Relaxed point defects in CuYP2S6 (P21)

Each is one defect in a periodic cell, named by the atoms that it adds and removes. Nearby atoms may have rearranged, and its site needn't be the most stable one. Unless it was free, the lattice is the bulk crystal's, which may come from another functional.

Y in place of one S atom (Cu6P12S35Y7, charge -2, atomic moments summing to 0.7 μB), loosely relaxed in r2SCAN:
60
Lattice="6.5124 7.3274 -0.09 6.3335 0 9.3706 6.6912 -7.3274 -9.5506" pbc="T T T"
P 11.946 1.145 -7.523
S 12.049 -1.996 -6.893
S 7.33 -5.776 -6.814
P 10.777 -0.501 -6.439
Cu 10.014 -4.818 -5.754
Cu 10.61 3.021 -5.381
S 8.783 -3.362 -4.7
Cu 10.467 0.071 -4.25
Y 14.266 1.134 -4.083
S 11.833 1.824 -4.022
S 7.211 2.039 -3.038
P 8.448 3.565 -3.027
P 8.548 -3.824 -2.704
S 5.806 -1.691 -2.654
S 13.003 -1.318 -2.634
S 9.6 -0.361 -2.199
S 15.931 0.286 -2.146
P 7.591 -2.078 -1.763
P 7.448 5.14 -1.819
S 2.511 -0.797 -1.688
S 9.992 3.151 -1.748
P 14.502 -2.316 -1.573
S 10.248 -3.901 -1.525
Y 11.349 -1.642 -0.449
S 12.396 0.939 -0.357
Y 8.301 1.524 -0.378
Y 17.352 -1.988 -0.306
S 5.627 0.533 -0.307
S 13.497 -3.412 -0.085
Y 4.654 -2.128 -0.135
S 18.595 0.492 -0.085
S 7.069 4.221 -0.052
S 7.194 -3.131 0.035
Y 1.675 1.431 -0.018
Y 15.122 1.744 -0.011
S 9.328 -0.597 1.23
S 15.636 -0.645 1.394
S 10.265 2.927 1.421
S 2.775 -0.842 1.512
P 5.302 1.363 1.535
P 11.894 1.608 1.502
S 3.707 2.712 1.573
S 10.515 -4.553 1.868
S 7.007 2.006 2.289
S 12.166 -1.587 2.413
P 10.879 -0.113 2.498
S 13.493 2.197 2.482
S 5.685 -1.787 2.646
P 4.384 -0.332 2.654
Cu 9.784 2.722 3.631
S 10.373 0.676 4.325
S 3.953 0.491 4.478
S 8.778 -2.899 4.659
S 8.838 4.293 4.853
Cu 9.402 -0.923 5.495
Cu 9.727 6.113 5.795
S 7.049 1.872 6.581
P 8.344 3.359 6.633
S 12.093 5.912 6.81
S 9.97 2.798 7.752

Cu in place of one Y atom (Cu7P12S36Y5, charge -2), relaxed in r2SCAN:
60
Lattice="6.5124 7.3274 -0.09 6.3335 0 9.3706 6.6912 -7.3274 -9.5506" pbc="T T T"
Y 11.392 -2.018 -9.499
S 7.354 -5.243 -7.096
S 12.617 -1.641 -6.846
P 11.237 -0.225 -6.755
Cu 10.124 -4.612 -5.742
S 10.878 0.696 -4.943
S 9.165 -2.86 -4.783
Cu 9.824 -0.919 -3.88
S 7.367 -5.254 -3.278
P 8.714 -3.81 -3.01
P 8.633 3.448 -2.961
S 7.379 1.932 -2.894
S 5.934 -1.549 -2.596
S 12.522 -1.511 -2.602
S 10.244 -4.26 -1.802
P 7.634 -2.243 -1.834
P 14.245 -2.121 -1.824
S 15.734 -0.716 -1.775
S 10.248 2.995 -1.765
P 7.649 5.081 -1.804
S 2.651 -0.81 -1.664
S 9.171 -0.8 -1.728
Cu 13.196 2.268 -1.257
S 12.263 -6.717 -0.296
S 5.719 0.589 -0.217
S 12.188 0.633 -0.188
Y 8.401 1.534 -0.168
Y 11.209 -2.102 -0.111
S 7.271 -3.189 -0.041
S 13.897 -3.009 -0.003
Y 4.698 -2.095 -0.03
Y 1.823 1.634 -0.045
S 7.344 4.217 0.022
P 11.925 -5.846 1.54
S 10.44 -4.46 1.494
S 9.291 -0.703 1.48
S 2.846 -0.633 1.543
S 10.267 2.888 1.49
S 15.944 -0.777 1.59
P 5.418 1.439 1.619
P 11.868 1.517 1.643
S 3.927 2.889 1.605
S 7.137 2.037 2.39
S 13.365 2.235 2.623
S 5.677 -1.723 2.703
S 12.175 -1.646 2.656
P 10.875 -0.171 2.68
P 4.432 -0.196 2.759
Cu 16.522 2.666 3.596
Cu 9.788 2.691 3.7
S 10.382 0.674 4.481
S 4.014 0.677 4.556
S 8.895 -3.03 4.697
S 8.871 4.386 4.767
Cu 9.456 -1.028 5.512
Cu 9.542 6.37 5.594
S 7.184 2.014 6.613
P 8.446 3.529 6.575
S 12.277 5.717 6.798
S 10.054 3.033 7.756

Cu in place of one Y atom (Cu7P12S36Y5, charge -1, atomic moments summing to 0.8 μB), loosely relaxed in r2SCAN:
60
Lattice="6.5124 7.3274 -0.09 6.3335 0 9.3706 6.6912 -7.3274 -9.5506" pbc="T T T"
Y 11.393 -2.027 -9.512
P 5.605 -5.863 -7.822
S 7.36 -5.258 -7.084
S 12.613 -1.661 -6.848
P 11.231 -0.254 -6.782
Cu 10.105 -4.605 -5.751
S 10.864 0.669 -4.963
S 9.127 -2.863 -4.802
Cu 9.77 -0.926 -3.893
S 7.397 -5.255 -3.293
P 8.747 -3.803 -2.99
P 8.628 3.449 -2.954
S 7.381 1.931 -2.896
S 5.941 -1.559 -2.605
S 12.511 -1.506 -2.595
S 10.264 -4.283 -1.797
P 7.633 -2.242 -1.83
P 14.231 -2.131 -1.824
S 15.727 -0.729 -1.785
S 10.246 3 -1.759
P 7.647 5.09 -1.806
S 2.655 -0.805 -1.669
S 9.17 -0.799 -1.716
Cu 13.212 2.275 -1.287
S 12.258 -6.712 -0.293
S 5.718 0.595 -0.217
S 12.216 0.647 -0.183
Y 8.391 1.553 -0.157
Y 11.224 -2.105 -0.088
S 7.28 -3.189 -0.034
S 13.901 -3.011 0.001
Y 4.69 -2.085 -0.024
Y 1.83 1.631 -0.044
S 7.349 4.229 0.021
S 10.438 -4.482 1.519
S 9.302 -0.684 1.479
S 2.844 -0.632 1.547
S 10.274 2.895 1.495
S 15.934 -0.787 1.57
P 5.424 1.444 1.62
P 11.881 1.531 1.65
S 3.927 2.893 1.601
S 7.138 2.046 2.393
S 13.376 2.252 2.628
S 5.68 -1.721 2.707
S 12.175 -1.65 2.662
P 10.885 -0.165 2.683
P 4.439 -0.195 2.75
Cu 16.475 2.64 3.611
Cu 9.797 2.695 3.711
S 4.003 0.689 4.546
S 10.408 0.684 4.488
S 8.884 -3.015 4.705
S 8.859 4.388 4.77
Cu 9.467 -1.018 5.507
Cu 9.532 6.377 5.581
S 7.183 2.009 6.61
P 8.441 3.523 6.58
S 12.276 5.723 6.794
S 10.053 3.031 7.753

Cu in place of one Y atom (Cu7P12S36Y5, charge +1, atomic moments summing to 0.8 μB), loosely relaxed in r2SCAN:
60
Lattice="6.5124 7.3274 -0.09 6.3335 0 9.3706 6.6912 -7.3274 -9.5506" pbc="T T T"
Y 11.375 -2.049 -9.528
P 5.613 -5.897 -7.803
S 7.344 -5.285 -7.038
S 12.539 -1.701 -6.82
P 11.195 -0.263 -6.781
Cu 10.078 -4.668 -5.748
S 10.791 0.656 -4.965
S 9.052 -3.072 -4.638
Cu 9.822 -1.063 -3.979
P 8.597 3.507 -2.978
S 7.363 1.974 -2.933
P 8.669 -3.843 -2.775
S 13.748 2.076 -2.774
S 12.448 -1.589 -2.599
S 5.984 -1.53 -2.624
P 14.182 -2.18 -1.827
P 7.679 -2.121 -1.811
S 9.228 -0.756 -1.774
S 15.68 -0.772 -1.808
S 10.206 3.082 -1.779
P 7.624 5.141 -1.824
S 10.261 -4.326 -1.663
S 2.647 -0.763 -1.7
Cu 13.623 2.179 -0.495
S 11.921 0.64 -0.374
S 12.236 -6.706 -0.285
S 5.698 0.636 -0.242
Y 8.352 1.62 -0.198
Y 11.22 -2.144 -0.068
Y 4.676 -2.023 -0.054
S 13.886 -3.028 0.015
Y 1.823 1.607 -0.048
S 7.345 4.282 0.01
S 7.375 -2.932 0.064
S 15.912 -0.754 1.515
S 9.333 -0.65 1.486
P 11.743 1.484 1.481
S 10.283 2.944 1.528
S 10.46 -4.454 1.571
S 2.836 -0.654 1.56
P 5.412 1.461 1.608
S 3.885 2.878 1.606
S 13.614 2.092 1.849
S 7.129 2.075 2.365
S 5.724 -1.706 2.661
S 12.231 -1.61 2.656
P 4.454 -0.205 2.728
P 10.906 -0.165 2.706
Cu 16.422 2.643 3.646
Cu 9.826 2.719 3.74
S 4.057 0.651 4.55
S 10.483 0.719 4.497
S 8.832 -2.965 4.662
S 8.825 4.384 4.779
Cu 9.471 -0.985 5.475
Cu 9.523 6.375 5.571
S 7.137 1.995 6.593
P 8.413 3.492 6.585
S 12.244 5.763 6.795
S 10.04 3.007 7.727

Cu in place of one P atom (Cu7P11S36Y6, charge +2), loosely relaxed in r2SCAN:
60
Lattice="6.5124 7.3274 -0.09 6.3335 0 9.3706 6.6912 -7.3274 -9.5506" pbc="T T T"
Y 11.282 -2.105 -9.527
S 7.244 -5.233 -7.048
S 12.346 -1.714 -6.755
P 11.112 -0.182 -6.696
Cu 10.312 -4.677 -5.728
S 10.76 0.776 -4.921
S 9.675 -2.98 -4.516
Cu 9.741 -0.824 -3.853
Cu 11.801 -3.675 -3.501
S 8.565 -3.961 -3.043
P 8.474 3.483 -2.964
S 7.244 1.948 -2.905
S 5.865 -1.666 -2.719
S 12.31 -1.607 -2.626
P 7.512 -2.265 -1.858
P 14.082 -2.176 -1.847
S 15.514 -0.679 -1.841
S 10.09 3.038 -1.77
P 7.486 5.112 -1.799
S 9.958 -4.515 -1.656
S 9.06 -0.896 -1.75
S 2.465 -0.74 -1.713
S 12.101 -6.721 -0.271
S 5.6 0.588 -0.293
S 12.177 0.632 -0.295
Y 8.227 1.602 -0.192
S 7.197 -3.208 -0.092
Y 4.544 -2.085 -0.076
S 13.796 -3.04 -0.021
Y 11.112 -2.078 -0.011
Y 1.727 1.554 -0.023
Y 14.813 1.456 0.134
S 7.227 4.276 0.052
S 9.237 -0.651 1.463
P 11.782 1.477 1.543
S 10.25 2.878 1.467
P 11.866 -5.877 1.578
S 10.333 -4.452 1.567
S 2.732 -0.682 1.558
S 15.796 -0.701 1.558
P 5.323 1.399 1.561
S 3.799 2.839 1.562
S 7.015 2.043 2.348
S 13.45 2.133 2.405
S 5.638 -1.765 2.582
S 12.108 -1.671 2.638
P 4.381 -0.26 2.7
P 10.819 -0.179 2.683
Cu 9.765 2.704 3.682
Cu 16.34 2.728 3.674
S 4.051 0.583 4.535
S 10.389 0.698 4.474
S 8.696 -2.957 4.699
S 8.764 4.413 4.686
Cu 9.308 -0.948 5.468
Cu 9.486 6.342 5.556
S 6.811 2.158 6.398
P 8.278 3.535 6.454
S 12.068 5.698 6.844
S 9.817 2.899 7.629

Cu in place of one P atom (Cu7P11S36Y6, charge -2, atomic moments summing to 1.5 μB), relaxed in r2SCAN:
60
Lattice="6.5124 7.3274 -0.09 6.3335 0 9.3706 6.6912 -7.3274 -9.5506" pbc="T T T"
Y 11.361 -2.068 -9.561
S 7.267 -5.218 -7.072
S 12.377 -1.664 -6.859
P 11.096 -0.165 -6.79
Cu 10.098 -4.626 -5.765
S 10.682 0.692 -4.992
S 9.126 -2.957 -4.74
Cu 9.696 -0.958 -3.875
S 7.347 1.977 -2.954
S 13.956 1.952 -3.027
P 8.6 3.496 -2.957
P 8.571 -3.728 -2.892
S 12.486 -1.537 -2.679
S 5.616 -1.492 -2.598
P 14.173 -2.174 -1.884
Cu 7.58 -1.961 -1.878
S 15.703 -0.762 -1.833
S 10.194 3.04 -1.766
P 7.588 5.117 -1.796
S 10.219 -4.255 -1.717
S 9.363 -0.624 -1.702
S 2.526 -0.758 -1.641
S 12.204 -6.701 -0.305
S 5.675 0.636 -0.251
S 12.252 0.609 -0.266
Y 8.395 1.49 -0.254
Y 14.796 1.76 -0.253
Y 11.116 -2.034 -0.163
S 13.839 -3.03 -0.057
Y 4.75 -2.07 -0.094
Y 1.817 1.605 -0.06
S 7.191 -3.145 0.02
S 7.288 4.22 0.017
S 15.842 -0.615 1.382
P 11.888 -5.847 1.528
S 10.369 -4.424 1.514
S 9.296 -0.682 1.494
S 10.358 2.857 1.46
S 2.829 -0.633 1.559
P 11.901 1.444 1.558
P 5.402 1.464 1.595
S 3.867 2.891 1.588
S 13.571 2.05 2.413
S 7.116 2.07 2.365
S 12.163 -1.69 2.636
S 5.701 -1.68 2.681
P 4.433 -0.182 2.743
P 10.89 -0.19 2.677
Cu 9.818 2.691 3.644
Cu 16.384 2.703 3.62
S 10.426 0.69 4.45
S 4.023 0.692 4.549
S 8.876 -2.933 4.723
S 8.875 4.372 4.727
Cu 9.532 6.365 5.528
Cu 10.018 -1.197 5.687
P 8.429 3.503 6.526
S 7.147 2.012 6.567
S 12.188 5.702 6.798
S 10.021 3.01 7.723

Cu in place of one P atom (Cu7P11S36Y6, charge -4), loosely relaxed in r2SCAN:
60
Lattice="6.5124 7.3274 -0.09 6.3335 0 9.3706 6.6912 -7.3274 -9.5506" pbc="T T T"
Y 11.36 -2.08 -9.573
S 7.271 -5.22 -7.092
S 12.405 -1.658 -6.878
P 11.112 -0.167 -6.81
Cu 10.057 -4.592 -5.75
S 10.71 0.692 -5.014
S 9.094 -2.932 -4.749
Cu 9.746 -0.966 -3.908
S 13.97 1.939 -3.009
S 7.353 1.977 -2.979
P 8.611 3.496 -2.966
P 8.476 -3.623 -2.839
S 12.502 -1.549 -2.722
S 5.681 -1.183 -2.487
P 14.173 -2.189 -1.901
S 15.707 -0.789 -1.84
S 10.195 3.06 -1.763
P 7.582 5.115 -1.802
S 10.23 -4.243 -1.746
S 9.387 -0.585 -1.738
Cu 7.584 -1.979 -1.642
S 2.499 -0.762 -1.637
S 12.23 -6.716 -0.325
S 5.633 0.7 -0.255
Y 8.389 1.431 -0.304
Y 14.783 1.815 -0.287
Y 4.905 -2.036 -0.17
Y 11.038 -2.046 -0.225
S 12.29 0.564 -0.246
S 13.819 -3.052 -0.084
Y 1.85 1.585 -0.064
S 7.264 4.196 -0.001
S 7.223 -3.205 0.228
S 15.863 -0.627 1.364
S 10.399 2.831 1.429
P 11.894 -5.853 1.498
S 10.368 -4.447 1.491
S 9.236 -0.711 1.466
S 2.85 -0.621 1.538
P 11.908 1.382 1.58
P 5.4 1.516 1.609
S 3.849 2.932 1.603
S 7.118 2.099 2.401
S 13.553 1.869 2.53
S 12.082 -1.742 2.63
S 5.716 -1.62 2.707
P 10.823 -0.224 2.66
P 4.431 -0.141 2.742
Cu 9.802 2.663 3.595
Cu 16.401 2.705 3.602
S 10.322 0.645 4.419
S 3.965 0.724 4.544
S 8.918 -2.927 4.727
S 8.905 4.358 4.71
Cu 9.509 6.372 5.511
Cu 10.063 -1.25 5.766
S 7.167 2 6.542
P 8.441 3.496 6.509
S 12.169 5.681 6.786
S 10.029 2.998 7.712

Cu in place of one P atom (Cu7P11S36Y6, charge +3, atomic moments summing to 0.8 μB), loosely relaxed in r2SCAN:
60
Lattice="6.5124 7.3274 -0.09 6.3335 0 9.3706 6.6912 -7.3274 -9.5506" pbc="T T T"
Y 11.297 -2.099 -9.509
S 7.241 -5.23 -7.055
S 12.329 -1.714 -6.722
P 11.106 -0.17 -6.686
Cu 10.306 -4.673 -5.716
S 10.764 0.803 -4.915
S 9.76 -2.946 -4.495
Cu 9.723 -0.79 -3.86
Cu 11.759 -3.731 -3.49
S 8.559 -3.951 -3.065
P 8.467 3.478 -2.962
S 7.245 1.938 -2.907
S 5.877 -1.651 -2.728
S 12.314 -1.664 -2.64
P 7.512 -2.252 -1.857
P 14.101 -2.194 -1.835
S 15.498 -0.676 -1.846
S 10.088 3.042 -1.771
P 7.478 5.108 -1.801
S 9.955 -4.551 -1.704
S 9.074 -0.903 -1.746
S 2.462 -0.745 -1.726
S 12.098 -6.718 -0.273
S 5.589 0.597 -0.302
S 12.165 0.629 -0.3
Y 8.225 1.608 -0.193
S 7.209 -3.214 -0.103
Y 4.539 -2.091 -0.082
S 13.807 -3.045 -0.012
Y 11.109 -2.075 0.025
Y 1.73 1.533 -0.017
Y 14.804 1.444 0.148
S 7.234 4.282 0.056
S 9.231 -0.653 1.473
P 11.781 1.471 1.544
S 10.248 2.873 1.471
P 11.862 -5.872 1.576
S 10.325 -4.448 1.557
S 2.727 -0.691 1.563
S 15.794 -0.703 1.568
P 5.325 1.399 1.552
S 3.783 2.829 1.563
S 7.007 2.05 2.349
S 13.446 2.13 2.403
S 5.644 -1.768 2.578
S 12.105 -1.671 2.653
P 4.388 -0.264 2.678
P 10.815 -0.18 2.687
Cu 9.756 2.709 3.688
Cu 16.344 2.747 3.67
S 4.072 0.587 4.524
S 10.384 0.707 4.478
S 8.671 -2.96 4.696
S 8.765 4.436 4.677
Cu 9.3 -0.955 5.446
Cu 9.499 6.359 5.557
S 6.825 2.175 6.4
P 8.313 3.55 6.451
S 12.057 5.702 6.854
S 9.829 2.881 7.621

Cu in place of one P atom (Cu7P11S36Y6, charge +1, atomic moments summing to 0.8 μB), loosely relaxed in r2SCAN:
60
Lattice="6.5124 7.3274 -0.09 6.3335 0 9.3706 6.6912 -7.3274 -9.5506" pbc="T T T"
S 7.261 -5.208 -7.059
S 12.342 -1.618 -6.899
P 11.061 -0.122 -6.763
Cu 10.128 -4.676 -5.914
S 10.638 0.748 -4.959
S 10.32 -2.951 -4.727
Cu 16.069 -0.971 -4.054
Cu 9.739 -1.024 -3.953
Cu 11.676 -3.756 -3.14
P 8.467 3.461 -2.964
S 7.232 1.928 -2.914
S 8.201 -4.261 -2.624
S 5.852 -1.881 -2.622
S 12.38 -1.554 -2.56
S 15.582 -0.637 -1.869
P 14.143 -2.119 -1.809
S 9.046 -1.012 -1.819
S 10.066 2.987 -1.763
P 7.498 5.103 -1.807
S 10.047 -4.49 -1.695
P 7.521 -2.441 -1.747
S 2.497 -0.774 -1.71
S 12.122 -6.669 -0.281
S 5.615 0.499 -0.307
S 12.191 0.696 -0.292
Y 17.618 -2.04 -0.188
Y 8.231 1.534 -0.213
Y 1.727 1.583 -0.081
S 13.875 -2.993 0.014
Y 4.542 -2.138 -0.04
Y 11.178 -2.032 -0.033
Y 14.804 1.687 -0.003
S 7.209 4.236 0.023
S 7.242 -3.012 0.188
S 15.786 -0.576 1.424
S 3.812 2.807 1.434
S 2.693 -0.684 1.505
S 9.286 -0.65 1.454
P 5.308 1.352 1.525
S 10.231 2.867 1.478
P 11.869 -5.816 1.565
S 10.364 -4.362 1.57
P 11.808 1.503 1.559
S 7.001 1.989 2.32
S 13.466 2.136 2.435
S 12.162 -1.631 2.646
S 5.54 -1.776 2.673
P 4.298 -0.257 2.696
P 10.856 -0.158 2.684
Cu 16.331 2.737 3.647
Cu 9.727 2.698 3.691
S 3.885 0.63 4.48
S 10.386 0.699 4.479
S 8.703 -2.964 4.708
S 8.682 4.397 4.674
Cu 9.327 -0.961 5.471
P 8.289 3.566 6.489
S 6.836 2.175 6.569
S 12.108 5.739 6.817
S 9.872 2.946 7.6

Cu in place of one P atom (Cu7P11S36Y6, charge -1, atomic moments summing to 0.8 μB), loosely relaxed in r2SCAN:
60
Lattice="6.5124 7.3274 -0.09 6.3335 0 9.3706 6.6912 -7.3274 -9.5506" pbc="T T T"
Y 11.368 -2.06 -9.548
S 7.263 -5.204 -7.061
S 12.389 -1.656 -6.845
P 11.109 -0.158 -6.777
Cu 10.069 -4.633 -5.739
S 10.699 0.709 -4.98
S 9.104 -2.954 -4.688
Cu 9.705 -0.929 -3.888
S 13.96 1.922 -3.052
S 7.352 1.99 -2.971
P 8.604 3.509 -2.96
P 8.655 -3.853 -2.888
S 12.476 -1.538 -2.668
S 5.608 -1.479 -2.596
Cu 7.57 -2.055 -2.013
P 14.165 -2.177 -1.874
S 15.695 -0.756 -1.822
S 10.196 3.043 -1.767
P 7.585 5.12 -1.793
S 10.257 -4.316 -1.71
S 9.32 -0.693 -1.717
S 2.529 -0.755 -1.625
S 12.197 -6.689 -0.295
S 5.642 0.641 -0.255
S 12.228 0.618 -0.287
Y 8.374 1.489 -0.266
Y 14.813 1.678 -0.22
S 7.169 -3.206 -0.131
Y 4.7 -2.073 -0.067
Y 11.14 -2.018 -0.138
Y 1.815 1.613 -0.052
S 13.838 -3.025 -0.043
S 7.291 4.219 0.019
S 15.839 -0.624 1.416
P 11.887 -5.838 1.539
S 10.362 -4.417 1.518
S 9.311 -0.664 1.495
P 11.886 1.476 1.531
S 10.33 2.866 1.455
S 2.808 -0.631 1.584
P 5.39 1.462 1.6
S 3.858 2.901 1.618
S 7.114 2.059 2.35
S 13.569 2.142 2.338
S 12.189 -1.666 2.631
S 5.7 -1.686 2.665
P 4.427 -0.187 2.744
P 10.91 -0.17 2.675
Cu 16.396 2.718 3.63
Cu 9.835 2.711 3.651
S 10.466 0.716 4.451
S 4.041 0.68 4.563
S 8.897 -2.909 4.728
S 8.87 4.377 4.737
Cu 9.536 6.363 5.54
Cu 10.014 -1.153 5.687
P 8.431 3.506 6.536
S 7.151 2.014 6.579
S 12.189 5.716 6.808
S 10.021 3.022 7.738

Cu in place of one P atom (Cu7P11S36Y6, charge -3, atomic moments summing to 0.7 μB), loosely relaxed in r2SCAN:
60
Lattice="6.5124 7.3274 -0.09 6.3335 0 9.3706 6.6912 -7.3274 -9.5506" pbc="T T T"
Y 11.369 -2.07 -9.58
S 7.267 -5.22 -7.094
S 12.412 -1.657 -6.886
P 11.12 -0.167 -6.812
Cu 10.033 -4.582 -5.762
S 10.728 0.702 -5.017
S 9.071 -2.925 -4.726
Cu 9.747 -0.941 -3.933
S 7.378 1.978 -2.969
S 13.914 1.975 -3
P 8.627 3.501 -2.966
P 8.519 -3.686 -2.853
S 12.485 -1.545 -2.704
S 5.7 -1.313 -2.551
P 14.166 -2.181 -1.895
S 15.694 -0.77 -1.84
S 9.358 -0.638 -1.753
S 10.218 3.059 -1.766
P 7.594 5.118 -1.807
S 10.212 -4.269 -1.745
Cu 7.577 -2.04 -1.712
S 2.516 -0.757 -1.635
S 12.217 -6.701 -0.335
Y 8.423 1.468 -0.286
Y 11.059 -2.04 -0.198
S 12.254 0.583 -0.249
S 5.675 0.671 -0.247
Y 14.766 1.786 -0.241
S 13.817 -3.038 -0.073
Y 4.867 -2.062 -0.135
Y 1.833 1.599 -0.067
S 7.28 4.202 -0.005
S 7.222 -3.2 0.212
S 15.862 -0.632 1.374
P 11.89 -5.851 1.496
S 10.365 -4.441 1.493
S 9.24 -0.692 1.456
S 2.855 -0.622 1.53
S 10.396 2.852 1.45
P 11.898 1.395 1.589
P 5.401 1.5 1.605
S 3.858 2.924 1.598
S 7.12 2.099 2.373
S 13.559 1.871 2.519
S 12.078 -1.73 2.633
S 5.711 -1.628 2.716
P 10.818 -0.212 2.667
P 4.428 -0.149 2.746
Cu 9.807 2.682 3.617
Cu 16.416 2.712 3.608
S 10.317 0.658 4.423
S 3.962 0.729 4.54
S 8.929 -2.923 4.727
S 8.895 4.371 4.718
Cu 9.517 6.377 5.518
Cu 10.056 -1.231 5.765
S 7.162 2.009 6.548
P 8.437 3.505 6.514
S 12.186 5.69 6.78
S 10.026 3.01 7.716

Cu in place of one S atom (Cu7P12S35Y6, charge +1), loosely relaxed in r2SCAN:
60
Lattice="6.5124 7.3274 -0.09 6.3335 0 9.3706 6.6912 -7.3274 -9.5506" pbc="T T T"
P 5.634 -5.861 -7.803
S 7.282 -5.032 -6.951
S 12.449 -1.675 -6.784
P 11.18 -0.175 -6.728
Cu 8.713 -6.477 -6.22
Cu 10.366 2.77 -5.762
S 10.904 0.781 -4.926
Cu 5.068 -2.367 -4.599
Cu 9.099 0.553 -3.667
P 8.788 -3.879 -3.242
S 7.461 2.007 -3.069
S 13.954 1.961 -2.949
P 8.758 3.529 -2.947
S 12.531 -1.543 -2.688
S 5.988 -1.613 -2.65
P 7.781 -2.312 -1.959
P 14.221 -2.18 -1.888
S 9.206 -0.778 -1.806
S 15.785 -0.794 -1.847
P 7.699 5.121 -1.795
S 10.273 -4.255 -1.748
S 10.296 2.972 -1.744
S 2.717 -0.785 -1.643
S 5.755 0.601 -0.258
S 12.285 0.575 -0.29
Y 14.941 1.641 -0.349
S 12.383 -6.747 -0.217
Y 11.256 -2.109 -0.226
S 7.421 -3.041 -0.063
Y 4.798 -2.094 -0.051
Y 8.415 1.514 -0.114
Y 1.952 1.661 -0.086
S 13.922 -3.016 -0.041
S 7.407 4.22 0.015
Y 4.738 5.227 0.019
S 15.932 -0.615 1.432
S 10.492 -4.411 1.467
S 9.471 -0.698 1.523
P 12.006 1.475 1.518
S 10.447 2.876 1.464
S 2.892 -0.68 1.588
P 5.433 1.472 1.583
S 3.95 2.88 1.566
S 13.699 2.148 2.265
S 7.168 2.048 2.357
S 5.817 -1.698 2.666
P 4.536 -0.211 2.746
P 11.023 -0.114 2.72
S 12.356 -1.609 2.834
Cu 9.889 2.787 3.637
S 3.94 0.646 4.517
S 10.55 0.824 4.476
S 9.132 -2.893 4.714
S 8.779 4.363 4.681
Cu 9.495 -0.784 5.538
Cu 9.514 6.299 5.486
P 8.452 3.489 6.502
S 7.2 1.974 6.63
S 12.337 5.741 6.79
S 10.087 3.036 7.652

Cu in place of one S atom (Cu7P12S35Y6, charge +3), loosely relaxed in r2SCAN:
60
Lattice="6.5124 7.3274 -0.09 6.3335 0 9.3706 6.6912 -7.3274 -9.5506" pbc="T T T"
P 5.664 -5.909 -7.818
S 7.233 -4.968 -6.961
S 12.394 -1.739 -6.756
P 11.181 -0.206 -6.744
Cu 9.029 -6.083 -6.504
S 10.921 0.818 -4.958
Cu 5.014 -2.336 -4.678
Cu 9.118 0.619 -3.703
S 7.458 1.992 -3.084
S 13.98 1.859 -3.048
P 8.741 3.539 -2.956
P 8.76 -4.002 -2.854
S 5.983 -1.706 -2.703
S 12.508 -1.537 -2.633
P 7.739 -2.246 -1.881
P 14.222 -2.183 -1.881
S 9.213 -0.801 -1.872
S 15.786 -0.795 -1.84
S 10.291 2.971 -1.771
P 7.676 5.12 -1.792
S 10.385 -4.357 -1.698
S 2.705 -0.792 -1.652
S 5.756 0.569 -0.269
S 12.291 0.644 -0.295
S 12.395 -6.799 -0.222
Y 1.95 1.639 -0.157
Y 14.942 1.562 -0.227
Y 11.341 -2.037 -0.13
Y 8.39 1.542 -0.112
S 7.409 -3.019 -0.017
S 13.949 -3.015 -0.027
Y 4.739 -2.1 -0.025
S 7.401 4.217 0.019
Y 4.708 5.182 0.026
S 10.491 -4.445 1.431
S 15.898 -0.606 1.445
S 9.48 -0.662 1.502
P 11.999 1.534 1.531
S 10.428 2.903 1.47
S 2.882 -0.701 1.62
P 5.447 1.408 1.586
S 3.904 2.779 1.584
S 7.16 2.049 2.346
S 13.709 2.189 2.276
S 5.838 -1.76 2.671
P 11.014 -0.07 2.721
S 12.347 -1.58 2.798
P 4.56 -0.274 2.754
Cu 9.887 2.803 3.649
Cu 16.615 2.768 3.577
S 3.978 0.626 4.506
S 10.567 0.848 4.486
S 9.107 -2.856 4.701
S 8.76 4.38 4.68
Cu 9.475 -0.75 5.53
Cu 9.532 6.301 5.496
P 8.44 3.489 6.491
S 7.167 1.985 6.595
S 12.311 5.72 6.794
S 10.089 3.024 7.627

Cu in place of one S atom (Cu7P12S35Y6, charge -1), loosely relaxed in r2SCAN:
60
Lattice="6.5124 7.3274 -0.09 6.3335 0 9.3706 6.6912 -7.3274 -9.5506" pbc="T T T"
Y 11.432 -1.979 -9.599
S 7.702 -4.299 -7.74
P 5.63 -5.924 -7.514
S 12.099 -1.779 -6.753
P 10.888 -0.221 -6.823
Cu 9.428 -4.749 -6.189
S 10.335 0.639 -5.042
S 9.007 -3.01 -4.729
Cu 9.52 -1.019 -3.907
P 8.596 -3.876 -2.959
S 13.819 1.964 -2.982
S 7.345 1.973 -2.857
P 8.601 3.487 -2.945
S 5.938 -1.626 -2.572
S 12.469 -1.628 -2.52
S 15.784 -0.644 -2.002
P 7.636 -2.255 -1.776
S 10.217 3.016 -1.767
P 7.669 5.138 -1.788
S 10.19 -4.355 -1.748
S 2.731 -0.82 -1.708
S 9.168 -0.835 -1.71
P 14.239 -2.042 -1.641
S 12.145 0.614 -0.322
Y 14.855 1.545 -0.3
S 5.804 0.508 -0.216
Y 8.396 1.573 -0.169
Y 11.187 -2.151 -0.09
Y 2.041 1.564 -0.104
S 12.398 -6.775 -0.013
Y 4.702 -2.102 -0.013
S 7.372 4.279 0.044
S 7.323 -3.105 0.059
Cu 14.367 -2.513 0.498
S 15.647 -0.731 1.19
S 10.367 -4.537 1.463
S 2.849 -0.654 1.526
S 9.345 -0.691 1.473
P 11.893 1.459 1.513
S 4.092 2.859 1.471
S 10.366 2.885 1.53
P 5.513 1.418 1.601
S 13.609 2.038 2.298
S 7.242 1.976 2.397
S 12.231 -1.701 2.544
P 10.94 -0.19 2.643
S 5.646 -1.69 2.783
P 4.414 -0.152 2.75
Cu 16.206 2.674 3.517
Cu 9.784 2.672 3.741
S 3.798 0.802 4.433
S 10.53 0.666 4.458
S 8.797 -2.973 4.703
S 8.736 4.355 4.759
Cu 9.441 6.379 5.356
Cu 9.51 -1.005 5.46
P 8.393 3.625 6.658
S 7.109 2.123 6.805
S 12.327 5.833 6.804
S 10.085 3.123 7.683
